Relaxed point defects in InLu3N4 (P2/c)

Each is one defect in a periodic cell, named by the atoms that it adds and removes. Nearby atoms may have rearranged, and its site needn't be the most stable one. Unless it was free, the lattice is the bulk crystal's, which may come from another functional.

N in place of one In atom (In7Lu24N33, charge +2), loosely relaxed in r2SCAN:
64
Lattice="-3.8432 6.6849 -5.4678 -3.8432 -6.6849 -5.4678 -11.535 0 0.0041" pbc="T T T"
Lu -11.041 -0.851 -9.629
Lu -16.887 -0.774 -9.574
In -13.932 0.851 -9.572
N -8.646 1.64 -8.925
N -9.619 0.956 -8.487
N -7.571 2.114 -8.451
N -15.843 -2.548 -8.212
N -10.078 -2.489 -8.215
N -12.895 -0.808 -8.208
N -15.915 0.845 -8.184
N -12.942 2.51 -8.168
N -7.106 -0.965 -8.088
Lu -14.865 -4.248 -6.785
Lu -9.115 -4.213 -6.838
Lu -11.986 -2.484 -6.845
Lu -6.227 -2.544 -6.849
In -14.913 -0.874 -6.84
In -9.015 -0.941 -6.767
Lu -6.23 0.725 -6.799
Lu -14.955 2.514 -6.832
Lu -12.05 4.203 -6.814
Lu -6.195 4.226 -6.795
Lu -12.156 0.835 -6.737
Lu -9.207 2.594 -6.639
N -13.779 -5.83 -5.543
N -11.051 -4.14 -5.489
N -5.309 -4.117 -5.48
N -11.031 -0.803 -5.501
N -5.309 -0.847 -5.458
N -13.911 0.828 -5.465
N -8.156 0.847 -5.496
N -11.067 2.528 -5.491
N -5.32 2.516 -5.532
N -8.144 4.139 -5.458
N -5.394 5.726 -5.544
N -11.039 5.84 -5.462
N -8.122 -5.834 -5.442
N -8.16 -2.559 -5.415
N -13.935 -2.541 -5.422
N -13.943 4.159 -5.434
Lu -12.926 -4.23 -4.198
Lu -4.366 -2.409 -4.169
Lu -7.264 -4.099 -4.138
Lu -10.115 -2.477 -4.076
Lu -12.984 -0.86 -4.056
Lu -7.223 -0.822 -4.065
In -10.099 0.841 -4.061
In -4.309 0.886 -4.086
Lu -12.999 2.52 -4.053
Lu -7.181 2.507 -4.085
Lu -4.316 4.292 -4.078
Lu -10.127 4.238 -4.022
N -12.056 -2.592 -2.787
N -6.236 0.844 -2.756
N -6.236 -2.549 -2.74
N -9.093 -0.852 -2.749
N -3.34 -0.892 -2.74
N -12.036 0.826 -2.706
N -3.351 2.504 -2.707
N -9.109 2.55 -2.72
In -5.289 -0.839 -1.373
Lu -8.141 0.822 -1.378
In -11.06 -0.776 -1.257
Lu -2.363 0.803 -1.314

N in place of one In atom (In7Lu24N33, charge -2, atomic moments summing to 1.4 μB), loosely relaxed in r2SCAN:
64
Lattice="-3.8432 6.6849 -5.4678 -3.8432 -6.6849 -5.4678 -11.535 0 0.0041" pbc="T T T"
Lu -16.897 -0.801 -9.581
Lu -10.995 -0.788 -9.55
In -13.932 0.834 -9.573
N -7.681 1.836 -8.86
N -15.857 -2.547 -8.24
N -10.111 -2.536 -8.221
N -12.999 -0.857 -8.18
N -15.918 0.838 -8.211
N -13.008 2.532 -8.173
N -7.118 -0.936 -8.142
N -10.309 0.832 -8.085
N -7.113 2.673 -8.026
Lu -6.272 -2.535 -6.861
In -9.128 -0.807 -6.92
Lu -6.263 0.748 -6.851
Lu -14.92 -4.26 -6.773
Lu -9.11 -4.2 -6.846
Lu -12.02 -2.511 -6.84
In -14.928 -0.883 -6.843
Lu -12.092 0.809 -6.808
Lu -9.22 2.422 -6.836
Lu -14.945 2.496 -6.835
Lu -12.045 4.174 -6.836
Lu -6.237 4.231 -6.785
N -13.745 -5.858 -5.593
N -5.359 -4.063 -5.599
N -8.155 -5.851 -5.463
N -11.053 -4.153 -5.497
N -5.31 -0.844 -5.468
N -8.15 0.83 -5.502
N -11.082 2.53 -5.477
N -5.293 2.526 -5.492
N -11.05 5.83 -5.488
N -5.376 5.772 -5.495
N -13.947 -2.572 -5.424
N -8.193 -2.545 -5.445
N -11.118 -0.857 -5.438
N -13.967 0.828 -5.443
N -13.941 4.144 -5.444
N -8.188 4.137 -5.441
Lu -12.965 -4.24 -4.174
Lu -4.374 -2.517 -4.163
Lu -7.148 -4.238 -4.1
Lu -10.098 -2.497 -4.098
Lu -13.007 -0.857 -4.064
Lu -7.223 -0.858 -4.124
In -10.11 0.825 -4.088
In -4.326 0.862 -4.091
Lu -12.996 2.503 -4.077
Lu -7.205 2.511 -4.133
Lu -10.106 4.19 -4.092
Lu -4.333 4.29 -4.088
N -6.241 -2.571 -2.769
N -12.03 -2.542 -2.753
N -9.081 -0.863 -2.765
N -6.248 0.827 -2.772
N -3.365 -0.843 -2.736
N -12.042 0.823 -2.719
N -9.113 2.53 -2.739
N -3.378 2.513 -2.726
In -5.268 -0.882 -1.368
Lu -8.128 0.809 -1.413
In -11.086 -0.798 -1.268
Lu -2.359 0.832 -1.29

N in place of one In atom (In7Lu24N33, charge -4), loosely relaxed in r2SCAN:
64
Lattice="-3.8432 6.6849 -5.4678 -3.8432 -6.6849 -5.4678 -11.535 0 0.0041" pbc="T T T"
Lu -16.909 -0.809 -9.589
In -13.951 0.837 -9.569
Lu -11.003 -0.8 -9.548
N -7.668 1.857 -8.713
N -15.858 -2.55 -8.248
N -10.114 -2.544 -8.217
N -7.124 -1 -8.185
N -13.041 -0.861 -8.163
N -15.93 0.841 -8.224
N -13.013 2.525 -8.174
N -10.337 0.794 -8.106
N -7.032 2.83 -7.955
In -9.113 -0.803 -6.962
Lu -6.349 0.835 -6.959
Lu -9.113 2.426 -6.928
Lu -14.935 -4.267 -6.769
Lu -9.106 -4.19 -6.837
Lu -12.033 -2.521 -6.829
Lu -6.247 -2.508 -6.831
In -14.961 -0.883 -6.831
Lu -12.075 0.814 -6.805
Lu -14.959 2.495 -6.83
Lu -12.024 4.167 -6.85
Lu -6.212 4.257 -6.768
N -13.764 -5.895 -5.633
N -5.373 -4.117 -5.629
N -8.165 -5.85 -5.456
N -11.066 -4.161 -5.497
N -5.304 -0.846 -5.476
N -8.16 0.827 -5.511
N -11.094 2.521 -5.484
N -5.282 2.523 -5.468
N -13.93 4.137 -5.451
N -11.037 5.825 -5.499
N -13.947 -2.583 -5.43
N -8.18 -2.542 -5.45
N -11.121 -0.867 -5.444
N -13.973 0.824 -5.446
N -8.182 4.169 -5.402
N -5.359 5.821 -5.449
Lu -13.093 -4.253 -4.112
Lu -7.128 -4.252 -4.1
Lu -4.33 -2.636 -4.095
Lu -10.104 -2.506 -4.1
Lu -13.018 -0.862 -4.06
Lu -7.19 -0.857 -4.142
In -10.106 0.824 -4.109
In -4.337 0.851 -4.105
Lu -13.004 2.505 -4.077
Lu -7.204 2.51 -4.141
Lu -10.099 4.173 -4.109
Lu -4.324 4.263 -4.09
N -6.241 -2.567 -2.768
N -9.062 -0.865 -2.789
N -6.249 0.83 -2.773
N -11.979 -2.489 -2.725
N -3.368 -0.805 -2.746
N -12.047 0.832 -2.736
N -9.113 2.523 -2.744
N -3.39 2.505 -2.72
In -5.248 -0.879 -1.373
Lu -8.131 0.811 -1.403
In -11.097 -0.798 -1.263
Lu -2.369 0.836 -1.3

N in place of one In atom (In7Lu24N33, charge +1, atomic moments summing to 0.8 μB), loosely relaxed in r2SCAN:
64
Lattice="-3.8432 6.6849 -5.4678 -3.8432 -6.6849 -5.4678 -11.535 0 0.0041" pbc="T T T"
Lu -16.886 -0.772 -9.581
Lu -11.014 -0.837 -9.622
In -13.917 0.858 -9.572
N -8.763 1.742 -8.804
N -9.667 0.906 -8.316
N -7.59 2.072 -8.317
N -15.842 -2.534 -8.239
N -10.073 -2.493 -8.218
N -12.888 -0.808 -8.209
N -15.912 0.844 -8.186
N -12.933 2.514 -8.178
N -7.107 -0.95 -8.122
Lu -6.235 -2.526 -6.872
Lu -14.872 -4.25 -6.802
Lu -9.102 -4.202 -6.834
Lu -11.98 -2.486 -6.846
In -14.923 -0.873 -6.83
In -9.022 -0.896 -6.797
Lu -6.253 0.737 -6.809
Lu -12.123 0.836 -6.757
Lu -14.952 2.507 -6.841
Lu -12.039 4.201 -6.824
Lu -6.206 4.218 -6.807
Lu -9.198 2.595 -6.585
N -13.779 -5.827 -5.555
N -5.335 -4.072 -5.631
N -5.392 5.73 -5.556
N -11.051 -4.145 -5.489
N -5.303 -0.86 -5.452
N -11.041 -0.812 -5.498
N -13.902 0.825 -5.483
N -11.079 2.529 -5.479
N -5.314 2.514 -5.539
N -11.03 5.848 -5.464
N -8.11 -5.831 -5.447
N -13.938 -2.555 -5.427
N -8.158 -2.551 -5.42
N -8.151 0.853 -5.44
N -13.941 4.16 -5.443
N -8.131 4.156 -5.444
Lu -12.934 -4.238 -4.196
Lu -4.378 -2.503 -4.164
Lu -7.179 -4.126 -4.142
Lu -10.098 -2.484 -4.086
Lu -12.992 -0.87 -4.072
Lu -7.21 -0.829 -4.074
In -10.096 0.827 -4.055
In -4.314 0.86 -4.099
Lu -13 2.519 -4.07
Lu -7.168 2.504 -4.074
Lu -4.314 4.292 -4.094
Lu -10.12 4.254 -4.013
N -12.056 -2.593 -2.791
N -3.348 -0.906 -2.761
N -6.249 -2.522 -2.723
N -9.098 -0.856 -2.744
N -12.033 0.817 -2.724
N -6.229 0.846 -2.748
N -3.365 2.502 -2.737
N -9.104 2.555 -2.723
In -5.278 -0.835 -1.38
Lu -8.137 0.819 -1.385
In -11.062 -0.783 -1.266
Lu -2.362 0.812 -1.341

N in place of one In atom (In7Lu24N33, charge -1, atomic moments summing to 0.7 μB), loosely relaxed in r2SCAN:
64
Lattice="-3.8432 6.6849 -5.4678 -3.8432 -6.6849 -5.4678 -11.535 0 0.0041" pbc="T T T"
Lu -16.871 -0.793 -9.583
In -13.923 0.839 -9.577
Lu -11.009 -0.793 -9.543
N -7.678 1.727 -8.884
N -15.861 -2.546 -8.235
N -10.102 -2.528 -8.227
N -12.999 -0.856 -8.188
N -15.917 0.842 -8.202
N -13.01 2.536 -8.172
N -7.121 -0.906 -8.139
N -10.299 0.83 -8.089
N -7.176 2.571 -8.117
Lu -6.277 -2.544 -6.86
In -14.913 -0.883 -6.859
In -9.13 -0.799 -6.911
Lu -14.894 -4.24 -6.775
Lu -9.115 -4.188 -6.831
Lu -12.011 -2.507 -6.846
Lu -6.218 0.707 -6.8
Lu -12.098 0.811 -6.81
Lu -9.247 2.428 -6.804
Lu -14.941 2.511 -6.841
Lu -12.051 4.178 -6.832
Lu -6.246 4.218 -6.803
N -13.751 -5.854 -5.584
N -8.143 -5.85 -5.459
N -11.053 -4.151 -5.501
N -5.326 -4.052 -5.544
N -5.309 -0.842 -5.463
N -8.145 0.834 -5.506
N -11.089 2.529 -5.477
N -5.32 2.524 -5.522
N -8.19 4.128 -5.453
N -11.044 5.835 -5.488
N -5.385 5.756 -5.51
N -13.943 -2.567 -5.421
N -8.185 -2.542 -5.441
N -11.112 -0.849 -5.439
N -13.981 0.829 -5.434
N -13.947 4.159 -5.435
Lu -12.926 -4.229 -4.182
Lu -4.393 -2.438 -4.202
Lu -7.163 -4.22 -4.084
Lu -10.097 -2.496 -4.103
Lu -12.988 -0.862 -4.07
Lu -7.248 -0.851 -4.111
In -10.117 0.832 -4.079
In -4.322 0.881 -4.08
Lu -12.995 2.509 -4.078
Lu -7.212 2.513 -4.136
Lu -10.111 4.19 -4.091
Lu -4.344 4.277 -4.104
N -12.036 -2.551 -2.761
N -6.235 -2.566 -2.764
N -9.089 -0.859 -2.765
N -6.234 0.833 -2.767
N -3.359 -0.87 -2.734
N -12.045 0.829 -2.7
N -9.117 2.534 -2.737
N -3.372 2.52 -2.714
In -5.269 -0.89 -1.364
Lu -8.131 0.813 -1.409
In -11.079 -0.792 -1.263
Lu -2.365 0.816 -1.293

N in place of one In atom (In7Lu24N33, charge -3, atomic moments summing to 0.7 μB), loosely relaxed in r2SCAN:
64
Lattice="-3.8432 6.6849 -5.4678 -3.8432 -6.6849 -5.4678 -11.535 0 0.0041" pbc="T T T"
Lu -16.887 -0.803 -9.594
In -13.948 0.839 -9.57
Lu -11.012 -0.801 -9.543
N -7.675 1.914 -8.838
N -15.861 -2.552 -8.244
N -10.111 -2.541 -8.221
N -13.028 -0.861 -8.168
N -7.118 -0.936 -8.155
N -15.922 0.841 -8.215
N -13.013 2.528 -8.17
N -10.333 0.798 -8.102
N -7.057 2.731 -7.963
Lu -6.264 -2.529 -6.855
In -9.129 -0.81 -6.932
Lu -6.266 0.761 -6.864
Lu -9.136 2.414 -6.925
Lu -14.925 -4.269 -6.767
Lu -9.115 -4.192 -6.834
Lu -12.031 -2.522 -6.827
In -14.935 -0.888 -6.844
Lu -12.079 0.811 -6.807
Lu -14.947 2.506 -6.832
Lu -12.025 4.166 -6.844
Lu -6.23 4.241 -6.777
N -13.754 -5.898 -5.628
N -5.369 -4.083 -5.608
N -8.157 -5.85 -5.46
N -11.064 -4.162 -5.499
N -8.186 -2.544 -5.45
N -5.305 -0.846 -5.472
N -8.152 0.826 -5.513
N -11.085 2.522 -5.486
N -5.293 2.526 -5.481
N -11.038 5.826 -5.494
N -5.366 5.797 -5.47
N -13.948 -2.57 -5.423
N -11.118 -0.864 -5.441
N -13.977 0.824 -5.439
N -13.932 4.143 -5.441
N -8.186 4.16 -5.412
Lu -4.37 -2.544 -4.154
Lu -13.085 -4.256 -4.119
Lu -7.141 -4.245 -4.098
Lu -10.112 -2.512 -4.098
Lu -13.004 -0.86 -4.061
Lu -7.225 -0.86 -4.126
In -10.107 0.828 -4.103
In -4.327 0.865 -4.09
Lu -12.997 2.505 -4.081
Lu -7.21 2.512 -4.135
Lu -10.098 4.169 -4.109
Lu -4.332 4.283 -4.096
N -6.24 -2.562 -2.771
N -9.07 -0.867 -2.784
N -6.241 0.828 -2.777
N -11.993 -2.501 -2.73
N -3.364 -0.839 -2.739
N -12.048 0.834 -2.726
N -9.115 2.524 -2.739
N -3.382 2.517 -2.718
In -5.258 -0.882 -1.364
Lu -8.128 0.812 -1.401
In -11.087 -0.804 -1.275
Lu -2.365 0.826 -1.294

Lu in place of one N atom (In8Lu25N31, charge +2), loosely relaxed in r2SCAN:
64
Lattice="-3.8432 6.6849 -5.4678 -3.8432 -6.6849 -5.4678 -11.535 0 0.0041" pbc="T T T"
Lu -11.031 -0.813 -9.527
In -13.896 0.889 -9.546
Lu -16.464 -0.901 -9.353
In -8.252 1.459 -9.415
N -15.793 -2.566 -8.179
N -10.125 -2.588 -8.188
N -7.118 -0.941 -8.226
N -12.965 -0.829 -8.188
N -15.851 0.889 -8.204
N -10.097 0.915 -8.19
N -12.977 2.578 -8.189
N -7.191 2.744 -8.074
In -9.107 -0.843 -6.903
Lu -6.262 0.842 -6.902
Lu -12.006 0.863 -6.864
Lu -9.144 -4.272 -6.765
Lu -14.918 -4.175 -6.842
Lu -12.016 -2.51 -6.836
Lu -6.27 -2.512 -6.829
In -14.832 -0.822 -6.775
Lu -14.874 2.556 -6.821
Lu -9.131 2.61 -6.823
Lu -12.045 4.224 -6.83
Lu -6.204 4.226 -6.802
N -8.125 0.863 -5.557
N -11.11 -4.195 -5.509
N -5.349 -4.014 -5.504
N -8.17 -2.55 -5.512
N -11.068 -0.81 -5.508
N -5.266 -0.794 -5.518
N -13.911 0.862 -5.5
N -5.303 2.493 -5.488
N -11.059 2.589 -5.514
N -11.062 5.859 -5.465
N -8.142 -5.85 -5.44
N -13.928 -2.556 -5.44
N -13.92 4.1 -5.37
N -8.168 4.163 -5.403
N -5.445 5.767 -5.409
Lu -3.484 5.951 -4.94
In -10.037 0.936 -4.314
Lu -10.042 -2.493 -4.208
Lu -12.989 -0.776 -4.158
Lu -7.162 -0.815 -4.171
Lu -7.229 -4.119 -4.096
Lu -4.316 -2.337 -4.092
In -4.313 0.804 -4.115
Lu -12.969 2.505 -4.117
Lu -7.247 2.468 -4.124
Lu -10.009 4.175 -4.1
Lu -12.942 -4.083 -4.045
Lu -4.462 3.803 -3.92
N -8.968 -0.873 -2.99
N -11.982 -2.485 -2.813
N -6.237 -2.49 -2.767
N -12.107 0.91 -2.845
N -3.324 -0.787 -2.733
N -6.286 0.831 -2.741
N -3.367 2.445 -2.655
N -9.146 2.5 -2.712
In -10.848 -0.664 -2.035
Lu -8.106 0.798 -1.44
In -5.27 -0.848 -1.348
Lu -2.382 0.809 -1.333

Lu in place of one N atom (In8Lu25N31, charge +4), loosely relaxed in r2SCAN:
64
Lattice="-3.8432 6.6849 -5.4678 -3.8432 -6.6849 -5.4678 -11.535 0 0.0041" pbc="T T T"
In -13.869 0.888 -9.554
Lu -11.034 -0.813 -9.541
Lu -16.36 -0.884 -9.307
In -8.435 1.358 -9.34
N -7.117 -0.82 -8.326
N -15.783 -2.574 -8.16
N -10.105 -2.562 -8.202
N -12.941 -0.826 -8.197
N -15.821 0.895 -8.167
N -10.157 0.892 -8.153
N -12.977 2.588 -8.183
N -7.18 2.638 -8.146
Lu -14.905 -4.156 -6.854
In -9.142 -0.85 -6.856
Lu -6.252 0.848 -6.871
Lu -9.133 -4.268 -6.793
Lu -12.006 -2.512 -6.846
Lu -6.259 -2.498 -6.836
In -14.823 -0.824 -6.759
Lu -12.021 0.857 -6.846
Lu -14.877 2.543 -6.829
Lu -9.156 2.598 -6.792
Lu -12.019 4.222 -6.83
Lu -6.225 4.215 -6.819
N -8.119 -5.842 -5.455
N -11.077 -4.174 -5.505
N -5.306 -4.076 -5.51
N -8.155 -2.527 -5.489
N -11.067 -0.81 -5.472
N -5.293 -0.815 -5.5
N -8.137 0.847 -5.545
N -13.92 0.877 -5.471
N -5.31 2.51 -5.493
N -11.06 2.594 -5.497
N -11.033 5.866 -5.461
N -13.922 -2.555 -5.441
N -13.906 4.188 -5.408
N -8.147 4.16 -5.429
N -5.331 5.824 -5.436
Lu -14.873 6.023 -4.984
In -10.045 0.949 -4.269
Lu -10.055 -2.534 -4.231
Lu -13.044 -0.792 -4.205
Lu -7.187 -0.815 -4.152
Lu -12.949 -4.117 -4.076
Lu -7.272 -4.118 -4.087
Lu -4.333 -2.377 -4.101
In -4.334 0.811 -4.107
Lu -12.966 2.52 -4.115
Lu -7.241 2.467 -4.121
Lu -9.984 4.168 -4.1
Lu -4.467 3.864 -3.966
N -9.024 -0.83 -2.851
N -12.026 -2.545 -2.83
N -6.243 -2.509 -2.769
N -12.074 0.904 -2.814
N -3.328 -0.81 -2.738
N -6.282 0.835 -2.736
N -9.13 2.507 -2.709
N -3.355 2.502 -2.674
In -11.007 -0.795 -2.119
In -5.266 -0.847 -1.36
Lu -8.092 0.811 -1.426
Lu -2.397 0.822 -1.352

Lu in place of one N atom (In8Lu25N31, charge +6), loosely relaxed in r2SCAN:
64
Lattice="-3.8432 6.6849 -5.4678 -3.8432 -6.6849 -5.4678 -11.535 0 0.0041" pbc="T T T"
In -13.867 0.888 -9.566
Lu -11.045 -0.81 -9.53
Lu -16.338 -0.922 -9.256
In -8.502 1.263 -9.257
N -7.073 -0.752 -8.477
N -15.8 -2.606 -8.151
N -10.09 -2.53 -8.198
N -12.963 -0.829 -8.2
N -15.836 0.891 -8.186
N -12.988 2.59 -8.178
N -7.186 2.603 -8.17
N -10.211 0.879 -8.11
Lu -14.915 -4.076 -6.897
Lu -6.256 0.852 -6.879
Lu -9.089 -4.245 -6.827
Lu -12.008 -2.512 -6.844
Lu -6.268 -2.514 -6.812
In -9.209 -0.849 -6.796
Lu -12.045 0.855 -6.829
Lu -14.894 2.518 -6.833
Lu -9.172 2.592 -6.772
Lu -12.027 4.234 -6.828
Lu -6.238 4.211 -6.814
In -14.817 -0.812 -6.729
N -8.111 -5.846 -5.463
N -11.082 -4.182 -5.514
N -5.26 -4.134 -5.492
N -8.156 -2.528 -5.484
N -5.306 -0.832 -5.51
N -8.145 0.839 -5.541
N -13.939 0.888 -5.458
N -5.306 2.527 -5.497
N -11.074 2.597 -5.481
N -11.072 5.887 -5.46
N -13.927 -2.566 -5.441
N -11.088 -0.82 -5.437
N -8.138 4.164 -5.427
N -13.955 4.254 -5.414
N -5.208 5.835 -5.426
Lu -14.73 6.183 -5.116
Lu -10.048 -2.569 -4.25
Lu -13.087 -0.807 -4.22
Lu -7.183 -0.826 -4.164
In -10.045 0.948 -4.224
Lu -12.924 -4.103 -4.06
Lu -7.283 -4.132 -4.068
Lu -4.339 -2.419 -4.084
In -4.338 0.829 -4.104
Lu -12.976 2.5 -4.115
Lu -7.202 2.488 -4.135
Lu -9.97 4.166 -4.115
Lu -4.432 3.955 -3.99
N -12.075 -2.602 -2.857
N -6.255 -2.509 -2.759
N -9.06 -0.799 -2.796
N -12.035 0.886 -2.757
N -3.329 -0.819 -2.731
N -6.27 0.837 -2.744
N -9.127 2.506 -2.697
N -3.335 2.521 -2.679
In -11.078 -0.916 -2.184
Lu -8.004 0.832 -1.47
In -5.249 -0.852 -1.366
Lu -2.38 0.813 -1.34

Lu in place of one N atom (In8Lu25N31, charge -2), loosely relaxed in r2SCAN:
64
Lattice="-3.8432 6.6849 -5.4678 -3.8432 -6.6849 -5.4678 -11.535 0 0.0041" pbc="T T T"
In -13.874 0.893 -9.56
Lu -11.023 -0.832 -9.527
In -8.307 1.451 -9.433
Lu -16.376 -0.862 -9.348
N -15.767 -2.592 -8.161
N -10.137 -2.578 -8.174
N -7.093 -0.936 -8.21
N -12.968 -0.832 -8.176
N -15.829 0.905 -8.181
N -10.121 0.926 -8.187
N -12.972 2.574 -8.183
N -7.229 2.738 -8.067
In -9.102 -0.843 -6.9
Lu -6.273 0.835 -6.907
Lu -12.018 0.858 -6.866
Lu -14.909 -4.256 -6.783
Lu -9.156 -4.267 -6.788
Lu -12.027 -2.556 -6.818
Lu -6.257 -2.512 -6.844
In -14.839 -0.837 -6.768
Lu -14.885 2.577 -6.816
Lu -9.135 2.622 -6.819
Lu -12.051 4.239 -6.832
Lu -6.205 4.214 -6.813
N -11.056 -4.191 -5.481
N -5.386 -3.957 -5.465
N -8.155 -2.509 -5.524
N -11.051 -0.815 -5.547
N -5.26 -0.772 -5.512
N -13.927 0.869 -5.518
N -8.132 0.857 -5.539
N -5.294 2.477 -5.497
N -11.069 2.582 -5.511
N -10.986 5.846 -5.477
N -8.121 -5.845 -5.433
N -13.957 -2.525 -5.447
N -13.89 4.108 -5.39
N -8.163 4.181 -5.423
N -5.434 5.697 -5.381
Lu -14.928 5.986 -4.944
In -10.051 0.931 -4.31
Lu -10.066 -2.51 -4.216
Lu -12.996 -0.796 -4.175
Lu -12.978 -4.144 -4.09
Lu -7.255 -4.105 -4.106
Lu -4.325 -2.343 -4.097
Lu -7.165 -0.801 -4.149
In -4.308 0.823 -4.101
Lu -12.973 2.523 -4.097
Lu -7.242 2.476 -4.104
Lu -10.007 4.143 -4.077
Lu -4.481 3.854 -3.959
N -8.977 -0.886 -2.96
N -12.139 0.905 -2.934
N -12.006 -2.491 -2.848
N -6.253 -2.472 -2.756
N -3.314 -0.779 -2.717
N -6.264 0.831 -2.738
N -9.14 2.481 -2.735
N -3.352 2.462 -2.668
In -10.917 -0.667 -2.055
Lu -8.178 0.793 -1.403
In -5.267 -0.828 -1.347
Lu -2.341 0.802 -1.314

Lu in place of one N atom (In8Lu25N31, charge +3, atomic moments summing to 0.8 μB), loosely relaxed in r2SCAN:
64
Lattice="-3.8432 6.6849 -5.4678 -3.8432 -6.6849 -5.4678 -11.535 0 0.0041" pbc="T T T"
Lu -11.032 -0.813 -9.533
In -13.885 0.888 -9.549
In -8.356 1.421 -9.373
Lu -16.407 -0.894 -9.324
N -7.113 -0.881 -8.264
N -15.784 -2.571 -8.169
N -10.118 -2.578 -8.193
N -12.952 -0.828 -8.191
N -15.834 0.893 -8.183
N -10.127 0.907 -8.173
N -12.978 2.582 -8.185
N -7.18 2.692 -8.104
In -9.117 -0.845 -6.884
Lu -6.255 0.844 -6.883
Lu -12.014 0.859 -6.855
Lu -9.141 -4.271 -6.774
Lu -14.914 -4.163 -6.849
Lu -12.011 -2.513 -6.839
Lu -6.265 -2.5 -6.838
In -14.824 -0.823 -6.766
Lu -14.875 2.554 -6.823
Lu -9.145 2.606 -6.804
Lu -12.027 4.22 -6.831
Lu -6.213 4.223 -6.809
N -8.131 0.856 -5.551
N -11.094 -4.188 -5.508
N -5.332 -4.043 -5.515
N -8.158 -2.536 -5.503
N -11.062 -0.81 -5.494
N -5.275 -0.804 -5.508
N -13.916 0.872 -5.485
N -5.31 2.498 -5.489
N -11.061 2.593 -5.506
N -11.047 5.861 -5.462
N -8.132 -5.847 -5.447
N -13.925 -2.56 -5.438
N -13.907 4.145 -5.393
N -8.159 4.162 -5.418
N -5.403 5.788 -5.421
Lu -14.961 5.975 -4.955
In -10.042 0.945 -4.294
Lu -10.043 -2.511 -4.221
Lu -13.01 -0.781 -4.182
Lu -7.172 -0.813 -4.163
Lu -12.945 -4.1 -4.058
Lu -7.255 -4.117 -4.093
Lu -4.323 -2.353 -4.1
In -4.324 0.805 -4.109
Lu -12.968 2.515 -4.117
Lu -7.249 2.468 -4.123
Lu -9.995 4.171 -4.1
Lu -4.473 3.827 -3.944
N -8.989 -0.858 -2.927
N -11.999 -2.509 -2.825
N -6.238 -2.502 -2.771
N -12.094 0.909 -2.838
N -3.324 -0.8 -2.737
N -6.287 0.833 -2.737
N -9.139 2.498 -2.709
N -3.363 2.473 -2.665
In -10.924 -0.723 -2.074
In -5.266 -0.847 -1.356
Lu -8.102 0.798 -1.434
Lu -2.392 0.817 -1.344

Lu in place of one N atom (In8Lu25N31, charge +1, atomic moments summing to 0.6 μB), loosely relaxed in r2SCAN:
64
Lattice="-3.8432 6.6849 -5.4678 -3.8432 -6.6849 -5.4678 -11.535 0 0.0041" pbc="T T T"
Lu -11.029 -0.814 -9.528
In -13.89 0.894 -9.549
Lu -16.441 -0.901 -9.351
In -8.28 1.457 -9.42
N -15.783 -2.58 -8.165
N -10.123 -2.583 -8.184
N -7.089 -0.936 -8.225
N -12.966 -0.829 -8.187
N -15.845 0.893 -8.199
N -10.111 0.92 -8.183
N -12.981 2.582 -8.185
N -7.201 2.745 -8.075
In -9.099 -0.847 -6.904
Lu -6.263 0.834 -6.902
Lu -12.008 0.864 -6.864
Lu -9.143 -4.274 -6.77
Lu -14.906 -4.21 -6.818
Lu -12.018 -2.523 -6.83
Lu -6.262 -2.517 -6.833
In -14.833 -0.831 -6.77
Lu -14.878 2.56 -6.82
Lu -9.131 2.614 -6.824
Lu -12.053 4.222 -6.824
Lu -6.204 4.222 -6.809
N -8.126 0.866 -5.559
N -11.079 -4.184 -5.509
N -5.372 -3.984 -5.486
N -8.165 -2.533 -5.516
N -11.072 -0.812 -5.519
N -5.264 -0.782 -5.512
N -13.917 0.866 -5.505
N -5.3 2.497 -5.488
N -11.061 2.591 -5.516
N -11.047 5.859 -5.471
N -8.132 -5.847 -5.439
N -13.937 -2.55 -5.439
N -13.912 4.11 -5.366
N -8.169 4.165 -5.403
N -5.447 5.74 -5.4
Lu -3.476 5.98 -4.946
In -10.041 0.931 -4.315
Lu -10.052 -2.498 -4.215
Lu -12.992 -0.783 -4.166
Lu -7.167 -0.814 -4.167
Lu -12.961 -4.117 -4.064
Lu -7.234 -4.11 -4.1
Lu -4.322 -2.34 -4.093
In -4.311 0.811 -4.11
Lu -12.969 2.51 -4.105
Lu -7.241 2.467 -4.12
Lu -10.004 4.162 -4.091
Lu -4.454 3.816 -3.923
N -8.975 -0.868 -2.992
N -12.11 0.906 -2.885
N -11.99 -2.494 -2.831
N -6.243 -2.479 -2.762
N -3.32 -0.784 -2.725
N -6.282 0.839 -2.739
N -3.359 2.445 -2.658
N -9.143 2.495 -2.721
In -10.875 -0.678 -2.048
Lu -8.134 0.793 -1.422
In -5.27 -0.842 -1.348
Lu -2.36 0.803 -1.324
